Relaxed structures: Pna21 ZnSiN2(010) on Fd-3m Si(110)

3 cells of ZnSiN2(010) on 4 of Si(110), with [100] along [001]; the film is strained by +3.9% and +2.0% in the plane and −1.7% along its normal. The learned potential PET-MAD placed the film on the substrate, for up to three pairs of terminations. DFT then relaxed up to 6 Å on each side of the interface, with the rest of the substrate held and the rest of the film rigid, and the same atoms of each slab alone.

The strained slab of Pna21 ZnSiN2(010) alone (72 N, 36 Si and 36 Zn atoms), relaxed in r2SCAN+rVV10:
144
Lattice="0 5.431 0 -15.3612 0 0 0 0 30.24" pbc="T T F"
N -13.102 1.665 6.544
N -7.982 1.664 6.544
N -2.861 1.664 6.544
Zn -14.991 1.64 6.819
Zn -9.871 1.64 6.819
Zn -4.75 1.639 6.819
N -10.841 5.323 6.901
N -5.721 5.323 6.901
N -0.6 5.323 6.901
Si -12.477 0.219 7.008
Si -7.357 0.219 7.008
Si -2.236 0.218 7.008
N -13.373 4.608 8.035
N -8.253 4.607 8.035
N -3.133 4.607 8.035
Zn -12.541 2.761 8.122
Zn -7.42 2.761 8.122
Zn -2.3 2.76 8.122
Si -15.137 4.553 8.209
Si -10.017 4.553 8.209
Si -4.896 4.553 8.209
N -10.488 2.86 8.379
N -5.367 2.859 8.379
N -0.247 2.86 8.379
N -10.464 0.135 9.612
N -5.344 0.135 9.611
N -0.223 0.135 9.611
Zn -12.552 0.004 9.807
Zn -7.432 0.004 9.807
Zn -2.312 0.004 9.807
Si -15.107 1.848 9.755
Si -9.986 1.848 9.755
Si -4.866 1.848 9.755
N -13.348 1.922 9.899
N -8.228 1.922 9.899
N -3.107 1.922 9.9
N -10.79 2.547 11.137
N -5.669 2.547 11.137
N -0.549 2.547 11.137
Si -12.549 2.615 11.282
Si -7.429 2.615 11.282
Si -2.309 2.615 11.282
Zn -15.109 4.462 11.284
Zn -9.989 4.462 11.284
Zn -4.868 4.462 11.284
N -13.034 4.32 11.45
N -7.914 4.32 11.45
N -2.794 4.32 11.45
N -13.036 1.607 12.656
N -7.915 1.607 12.656
N -2.795 1.607 12.656
Zn -15.114 1.751 12.828
Zn -9.993 1.751 12.828
Zn -4.873 1.751 12.828
Si -12.546 5.335 12.815
Si -7.426 5.335 12.815
Si -2.305 5.335 12.815
N -10.783 5.259 12.972
N -5.662 5.259 12.972
N -0.542 5.259 12.972
N -13.344 4.635 14.201
N -8.223 4.635 14.201
N -3.103 4.635 14.201
Zn -12.555 2.71 14.345
Zn -7.435 2.71 14.345
Zn -2.315 2.71 14.345
Si -15.106 4.56 14.358
Si -9.986 4.56 14.358
Si -4.865 4.56 14.358
N -10.474 2.855 14.517
N -5.354 2.855 14.517
N -0.234 2.855 14.517
N -10.477 0.14 15.724
N -5.357 0.14 15.724
N -0.236 0.14 15.724
Si -15.107 1.844 15.884
Si -9.987 1.844 15.884
Si -4.866 1.844 15.884
Zn -12.556 5.427 15.897
Zn -7.436 5.427 15.897
Zn -2.315 5.427 15.897
N -13.344 1.92 16.041
N -8.224 1.92 16.041
N -3.103 1.92 16.041
N -10.784 2.545 17.269
N -5.663 2.545 17.269
N -0.543 2.545 17.269
Si -12.546 2.62 17.426
Si -7.426 2.62 17.426
Si -2.306 2.62 17.426
Zn -15.114 4.467 17.413
Zn -9.994 4.467 17.413
Zn -4.874 4.467 17.413
N -13.035 4.323 17.585
N -7.915 4.323 17.585
N -2.795 4.323 17.585
N -13.036 1.607 18.793
N -7.915 1.607 18.793
N -2.795 1.607 18.793
Zn -15.112 1.75 18.955
Zn -9.991 1.75 18.955
Zn -4.871 1.75 18.955
Si -12.547 5.333 18.957
Si -7.426 5.333 18.957
Si -2.306 5.333 18.957
N -10.785 5.267 19.101
N -5.665 5.267 19.101
N -0.545 5.267 19.101
N -13.345 4.642 20.343
N -8.224 4.642 20.343
N -3.104 4.642 20.343
Zn -12.556 2.721 20.429
Zn -7.436 2.721 20.429
Zn -2.315 2.721 20.429
Si -15.105 4.568 20.484
Si -9.985 4.568 20.484
Si -4.864 4.568 20.484
N -10.466 2.853 20.625
N -5.346 2.853 20.625
N -0.226 2.853 20.625
N -10.487 0.147 21.861
N -5.367 0.147 21.861
N -0.246 0.147 21.861
Si -15.137 1.84 22.027
Si -10.017 1.84 22.027
Si -4.896 1.84 22.027
Zn -12.547 0.048 22.123
Zn -7.426 0.048 22.123
Zn -2.306 0.048 22.123
N -13.375 1.896 22.202
N -8.255 1.896 22.202
N -3.134 1.896 22.202
Si -12.48 2.94 23.219
Si -7.359 2.94 23.219
Si -2.239 2.94 23.219
N -10.844 2.611 23.336
N -5.723 2.611 23.336
N -0.603 2.611 23.336
Zn -14.994 4.349 23.424
Zn -9.874 4.349 23.424
Zn -4.753 4.349 23.424
N -13.112 4.378 23.7
N -7.991 4.378 23.7
N -2.871 4.378 23.7

The interface (8 H, 72 N, 132 Si and 36 Zn atoms), relaxed in r2SCAN+rVV10:
248
Lattice="0 5.431 0 -15.3612 0 0 0 0 56" pbc="T T F"
H -15.353 2.223 7.538
H -11.513 2.223 7.538
H -7.673 2.223 7.538
H -3.832 2.223 7.538
H -13.43 4.58 7.538
H -9.589 4.58 7.538
H -5.749 4.58 7.538
H -1.909 4.58 7.538
Si -13.434 0.02 8.754
Si -9.593 0.02 8.754
Si -5.753 0.02 8.754
Si -1.913 0.02 8.754
Si -15.353 1.355 8.755
Si -11.513 1.355 8.755
Si -7.672 1.355 8.755
Si -3.832 1.355 8.755
Si -15.355 2.723 10.654
Si -11.515 2.723 10.654
Si -7.675 2.723 10.654
Si -3.834 2.723 10.654
Si -13.434 4.077 10.653
Si -9.594 4.077 10.653
Si -5.754 4.077 10.653
Si -1.913 4.077 10.653
Si -13.439 0.004 12.568
Si -9.598 0.004 12.568
Si -5.758 0.004 12.568
Si -1.918 0.004 12.568
Si -15.357 1.359 12.567
Si -11.517 1.359 12.567
Si -7.677 1.359 12.567
Si -3.836 1.359 12.567
Si -11.521 2.716 14.481
Si -7.681 2.716 14.481
Si -3.84 2.716 14.481
Si 0 2.716 14.481
Si -13.441 4.073 14.481
Si -9.601 4.073 14.481
Si -5.76 4.073 14.481
Si -1.92 4.073 14.481
Si -13.441 0 16.401
Si -9.601 0 16.401
Si -5.76 0 16.401
Si -1.92 0 16.401
Si -11.521 1.358 16.401
Si -7.681 1.358 16.401
Si -3.84 1.358 16.401
Si 0 1.358 16.401
Si -11.521 2.716 18.322
Si -7.681 2.716 18.322
Si -3.84 2.716 18.322
Si 0 2.716 18.322
Si -13.441 4.073 18.322
Si -9.601 4.073 18.322
Si -5.76 4.073 18.322
Si -1.92 4.073 18.322
Si -13.441 0 20.242
Si -9.601 0 20.242
Si -5.76 0 20.242
Si -1.92 0 20.242
Si -11.521 1.358 20.242
Si -7.681 1.358 20.242
Si -3.84 1.358 20.242
Si 0 1.358 20.242
Si -11.521 2.716 22.162
Si -7.681 2.716 22.162
Si -3.84 2.716 22.162
Si 0 2.716 22.162
Si -13.441 4.073 22.162
Si -9.601 4.073 22.162
Si -5.76 4.073 22.162
Si -1.92 4.073 22.162
Si -13.441 0 24.082
Si -9.601 0 24.082
Si -5.76 0 24.082
Si -1.92 0 24.082
Si -11.521 1.358 24.082
Si -7.681 1.358 24.082
Si -3.84 1.358 24.082
Si 0 1.358 24.082
Si -0.006 2.741 25.935
Si -1.926 4.06 25.946
Si -11.502 2.72 26.046
Si -7.71 2.72 26.006
Si -3.853 2.728 25.953
Si -13.422 4.064 26.033
Si -5.801 4.066 26.033
Si -9.594 4.12 26.071
Si -3.834 1.226 27.722
Si -0.008 1.296 27.737
Si -13.476 0.014 27.947
Si -1.901 5.308 27.892
Si -5.808 0.031 27.958
Si -11.551 1.371 27.992
Si -7.672 1.48 28.001
Si -9.606 0.049 28.062
Si -3.898 2.538 29.574
Si -15.3 2.579 29.625
Si -1.929 3.753 29.664
Si -5.43 4.199 29.923
Si -7.576 2.846 29.999
Si -9.689 4.093 30.024
Si -13.827 4.367 30.029
Si -11.311 2.238 30.18
N -12.537 1.583 31.324
N -7.781 1.594 31.277
Si -14.328 1.525 31.439
Zn -11.984 4.973 31.424
Si -9.524 1.387 31.499
Si -4.051 1.362 31.534
Zn -1.599 5.047 31.482
N -4.881 5.086 31.506
N -14.73 5.195 31.538
N -9.852 5.027 31.625
Zn -6.935 5.284 31.621
N -2.422 1.274 31.744
N -4.807 2.408 32.792
N -14.856 2.477 32.837
N -9.87 2.396 32.923
Zn -6.816 2.332 32.992
Zn -1.586 2.358 33.02
Si -4.248 4.08 32.962
Si -14.403 4.175 32.996
Zn -11.94 2.321 33.103
Si -9.373 4.076 33.067
N -12.665 4.244 33.217
N -7.626 4.237 33.175
N -2.524 4.168 33.225
N -5.043 4.846 34.33
N -15.278 4.876 34.33
N -10.143 4.853 34.41
Zn -14.48 1.35 34.538
Zn -4.182 1.34 34.499
Si -1.696 4.933 34.542
Zn -9.331 1.312 34.587
Si -11.9 4.944 34.59
Si -6.782 4.931 34.557
N -12.39 1.206 34.745
N -7.273 1.204 34.702
N -2.142 1.192 34.76
N -12.388 3.928 35.946
N -7.264 3.918 35.917
N -2.129 3.924 35.942
Si -11.902 2.228 36.095
Si -6.766 2.213 36.075
Si -1.657 2.215 36.084
Zn -14.489 4.076 36.07
Zn -9.336 4.058 36.113
Zn -4.207 4.067 36.06
N -10.14 2.149 36.242
N -5.014 2.137 36.22
N -15.251 2.152 36.234
N -12.696 1.522 37.465
N -7.576 1.522 37.465
N -2.455 1.522 37.465
Si -14.459 1.447 37.622
Si -9.339 1.447 37.622
Si -4.218 1.447 37.622
Zn -11.908 5.029 37.609
Zn -6.788 5.029 37.609
Zn -1.667 5.029 37.609
N -14.947 5.173 37.781
N -9.827 5.173 37.781
N -4.707 5.173 37.781
N -14.95 2.459 38.989
N -9.83 2.459 38.989
N -4.709 2.459 38.989
Si -14.46 4.162 39.148
Si -9.339 4.162 39.148
Si -4.219 4.162 39.148
Zn -11.909 2.314 39.161
Zn -6.788 2.314 39.161
Zn -1.668 2.314 39.161
N -12.697 4.239 39.305
N -7.577 4.239 39.305
N -2.456 4.239 39.305
N -15.257 4.863 40.533
N -10.137 4.863 40.533
N -5.016 4.863 40.533
Zn -14.467 1.354 40.677
Zn -9.347 1.354 40.677
Zn -4.226 1.354 40.677
Si -11.899 4.938 40.69
Si -6.779 4.938 40.69
Si -1.659 4.938 40.69
N -12.388 1.21 40.85
N -7.268 1.21 40.85
N -2.147 1.21 40.85
N -12.388 3.925 42.057
N -7.268 3.925 42.057
N -2.147 3.925 42.057
Si -11.899 2.222 42.216
Si -6.779 2.222 42.216
Si -1.658 2.222 42.216
Zn -14.466 4.07 42.229
Zn -9.346 4.07 42.229
Zn -4.226 4.07 42.229
N -15.256 2.146 42.373
N -10.136 2.146 42.373
N -5.015 2.146 42.373
N -12.696 1.522 43.602
N -7.576 1.522 43.602
N -2.455 1.522 43.602
Zn -11.898 5.035 43.732
Zn -6.777 5.035 43.732
Zn -1.657 5.035 43.732
Si -14.46 1.449 43.762
Si -9.339 1.449 43.762
Si -4.219 1.449 43.762
N -14.943 5.175 43.907
N -9.822 5.175 43.907
N -4.702 5.175 43.907
N -14.94 2.454 45.132
N -9.82 2.454 45.132
N -4.699 2.454 45.132
Zn -11.893 2.341 45.245
Zn -6.773 2.341 45.245
Zn -1.652 2.341 45.245
Si -14.452 4.161 45.268
Si -9.332 4.161 45.268
Si -4.211 4.161 45.268
N -12.687 4.261 45.42
N -7.567 4.261 45.42
N -2.446 4.261 45.42
N -15.246 4.848 46.672
N -10.126 4.848 46.672
N -5.005 4.848 46.672
Si -11.882 4.928 46.842
Si -6.762 4.928 46.842
Si -1.641 4.928 46.842
Zn -14.44 1.277 46.917
Zn -9.319 1.277 46.917
Zn -4.199 1.277 46.917
N -12.405 1.182 47.026
N -7.285 1.182 47.026
N -2.164 1.182 47.026
Si -11.671 2.374 48.029
Si -6.551 2.374 48.029
Si -1.431 2.374 48.029
N -12.414 3.89 48.132
N -7.293 3.89 48.132
N -2.173 3.89 48.132
Zn -14.336 3.782 48.19
Zn -9.215 3.782 48.19
Zn -4.095 3.782 48.19
N -15.245 2.143 48.499
N -10.125 2.143 48.499
N -5.005 2.143 48.499

The strained slab of Pna21 ZnSiN2(010) alone (72 N, 36 Si and 36 Zn atoms), relaxed in r2SCAN+rVV10:
144
Lattice="0 5.431 0 -15.3612 0 0 0 0 30.24" pbc="T T F"
N -12.698 1.526 6.543
N -7.577 1.526 6.543
N -2.457 1.526 6.543
Zn -11.806 5.301 6.841
Zn -6.686 5.301 6.841
Zn -1.565 5.301 6.841
N -14.992 5.22 6.91
N -9.872 5.22 6.91
N -4.752 5.22 6.91
Si -14.252 1.304 6.993
Si -9.132 1.304 6.993
Si -4.011 1.304 6.993
N -14.985 2.491 8.008
N -9.864 2.491 8.008
N -4.744 2.491 8.008
Zn -11.898 2.397 8.118
Zn -6.778 2.397 8.119
Zn -1.657 2.397 8.118
Si -14.466 4.175 8.193
Si -9.346 4.175 8.193
Si -4.225 4.175 8.193
N -12.711 4.253 8.369
N -7.591 4.252 8.369
N -2.47 4.253 8.369
N -15.27 4.839 9.618
N -10.149 4.839 9.618
N -5.029 4.84 9.618
Zn -14.472 1.321 9.791
Zn -9.351 1.321 9.791
Zn -4.231 1.321 9.791
Si -11.913 4.938 9.769
Si -6.792 4.938 9.768
Si -1.672 4.938 9.769
N -12.399 1.212 9.909
N -7.278 1.212 9.91
N -2.158 1.212 9.909
N -12.404 3.921 11.13
N -7.283 3.922 11.13
N -2.163 3.921 11.13
Si -11.919 2.218 11.274
Si -6.798 2.219 11.274
Si -1.678 2.218 11.274
Zn -14.475 4.058 11.302
Zn -9.355 4.059 11.302
Zn -4.234 4.059 11.302
N -15.277 2.143 11.437
N -10.157 2.143 11.437
N -5.036 2.143 11.437
N -12.714 1.52 12.666
N -7.593 1.52 12.666
N -2.473 1.52 12.666
Si -14.476 1.445 12.824
Si -9.356 1.445 12.824
Si -4.236 1.445 12.824
Zn -11.925 5.027 12.81
Zn -6.805 5.027 12.81
Zn -1.685 5.027 12.81
N -14.965 5.171 12.982
N -9.844 5.171 12.982
N -4.724 5.171 12.982
N -14.967 2.457 14.19
N -9.847 2.457 14.19
N -4.727 2.457 14.19
Si -14.477 4.161 14.349
Si -9.357 4.161 14.349
Si -4.236 4.161 14.349
Zn -11.926 2.312 14.362
Zn -6.806 2.312 14.362
Zn -1.685 2.312 14.362
N -12.714 4.237 14.506
N -7.594 4.237 14.506
N -2.473 4.237 14.506
N -15.274 4.862 15.734
N -10.154 4.862 15.734
N -5.034 4.862 15.734
Zn -14.485 1.352 15.878
Zn -9.364 1.352 15.878
Zn -4.244 1.352 15.878
Si -11.917 4.936 15.891
Si -6.796 4.936 15.891
Si -1.676 4.936 15.891
N -12.405 1.209 16.051
N -7.285 1.209 16.051
N -2.165 1.209 16.051
N -12.406 3.924 17.258
N -7.285 3.924 17.258
N -2.165 3.924 17.258
Si -11.916 2.22 17.417
Si -6.796 2.22 17.417
Si -1.675 2.22 17.417
Zn -14.484 4.068 17.43
Zn -9.363 4.068 17.43
Zn -4.243 4.068 17.43
N -15.273 2.145 17.574
N -10.153 2.145 17.574
N -5.032 2.145 17.574
N -12.714 1.52 18.803
N -7.593 1.52 18.803
N -2.473 1.52 18.803
Zn -11.915 5.034 18.933
Zn -6.795 5.034 18.933
Zn -1.674 5.034 18.933
Si -14.477 1.447 18.964
Si -9.356 1.447 18.964
Si -4.236 1.447 18.964
N -14.96 5.173 19.109
N -9.84 5.173 19.109
N -4.719 5.173 19.109
N -14.957 2.452 20.333
N -9.837 2.452 20.333
N -4.716 2.452 20.333
Zn -11.91 2.339 20.446
Zn -6.79 2.339 20.446
Zn -1.67 2.339 20.446
Si -14.469 4.159 20.469
Si -9.349 4.159 20.469
Si -4.229 4.159 20.469
N -12.705 4.26 20.621
N -7.584 4.26 20.621
N -2.464 4.26 20.621
N -15.264 4.846 21.873
N -10.143 4.846 21.873
N -5.023 4.846 21.873
Si -11.899 4.927 22.043
Si -6.779 4.927 22.043
Si -1.659 4.927 22.043
Zn -14.457 1.275 22.118
Zn -9.337 1.275 22.118
Zn -4.216 1.275 22.118
N -12.422 1.18 22.227
N -7.302 1.18 22.227
N -2.182 1.18 22.227
Si -11.689 2.372 23.23
Si -6.568 2.372 23.23
Si -1.448 2.372 23.23
N -12.431 3.888 23.333
N -7.311 3.888 23.333
N -2.19 3.888 23.333
Zn -14.353 3.78 23.391
Zn -9.232 3.78 23.391
Zn -4.112 3.78 23.391
N -15.263 2.142 23.7
N -10.142 2.142 23.7
N -5.022 2.142 23.7
